Relaxed point defects in Hf2Ti2N3 (R-3m)

Each is one defect in a periodic cell, named by the atoms that it adds and removes. Nearby atoms may have rearranged, and its site needn't be the most stable one. Unless it was free, the lattice is the bulk crystal's, which may come from another functional.

O in place of one N atom (Hf18N26OTi18), relaxed in r2SCAN:
63
Lattice="-1.5608 -0.9011 -9.9864 -7.8042 0.9011 9.9864 10.9258 6.308 -19.9728" pbc="T T T"
N 9.36 5.404 -29.95
Ti 9.395 5.424 -26.125
Ti 6.251 3.609 -23.776
N 4.686 4.505 -22.623
N 7.804 4.505 -22.626
Hf 4.683 2.704 -21.326
Hf 3.121 5.413 -21.345
Hf 6.246 5.412 -21.343
Hf 9.366 5.407 -21.339
N 6.25 3.609 -19.971
N 7.81 6.304 -19.963
Hf 4.682 4.51 -18.599
Hf 7.762 4.481 -18.63
O 9.363 5.406 -17.37
N 4.681 2.702 -17.319
N 3.11 5.406 -17.316
N 6.249 5.404 -17.316
Ti 3.116 3.601 -16.18
Ti 6.236 3.601 -16.175
Ti 4.676 6.305 -16.177
Ti 7.761 6.324 -16.143
Ti 0.005 1.807 -13.783
Ti 3.129 1.806 -13.784
Ti 1.566 4.514 -13.79
Ti 4.691 4.51 -13.787
N 0.004 0.002 -12.643
N -1.56 2.707 -12.637
N 1.563 2.705 -12.643
N 4.687 2.706 -12.642
N 3.125 5.405 -12.638
Hf -1.556 0.897 -11.359
Hf 1.561 0.901 -11.353
Hf 0.005 3.604 -11.357
Hf 3.119 3.603 -11.359
N -0.001 1.802 -9.988
N 3.123 1.803 -9.988
N 1.56 4.512 -9.977
N 4.676 4.51 -9.985
Hf -0.001 -0.001 -8.617
Hf -1.557 2.701 -8.612
Hf 1.561 2.704 -8.619
Hf 4.676 2.7 -8.611
Hf 3.162 5.382 -8.643
N -1.567 0.892 -7.329
N 1.558 0.899 -7.333
N 0.001 3.611 -7.33
N 3.116 3.611 -7.328
Ti -3.128 1.799 -6.194
Ti -0.006 1.798 -6.19
Ti 3.114 1.798 -6.193
Ti 1.553 4.461 -6.157
Ti -6.237 0.002 -3.796
Ti -3.112 0 -3.804
Ti 0.003 0.002 -3.799
Ti -1.553 2.708 -3.801
N -4.68 0.902 -2.657
N -1.56 0.905 -2.652
Hf -3.124 1.8 -1.372
N -6.244 0 -0.002
N -1.561 2.696 0.001
Hf -1.563 0.949 1.343
Hf -4.682 0.901 1.368
N -3.119 1.794 2.658
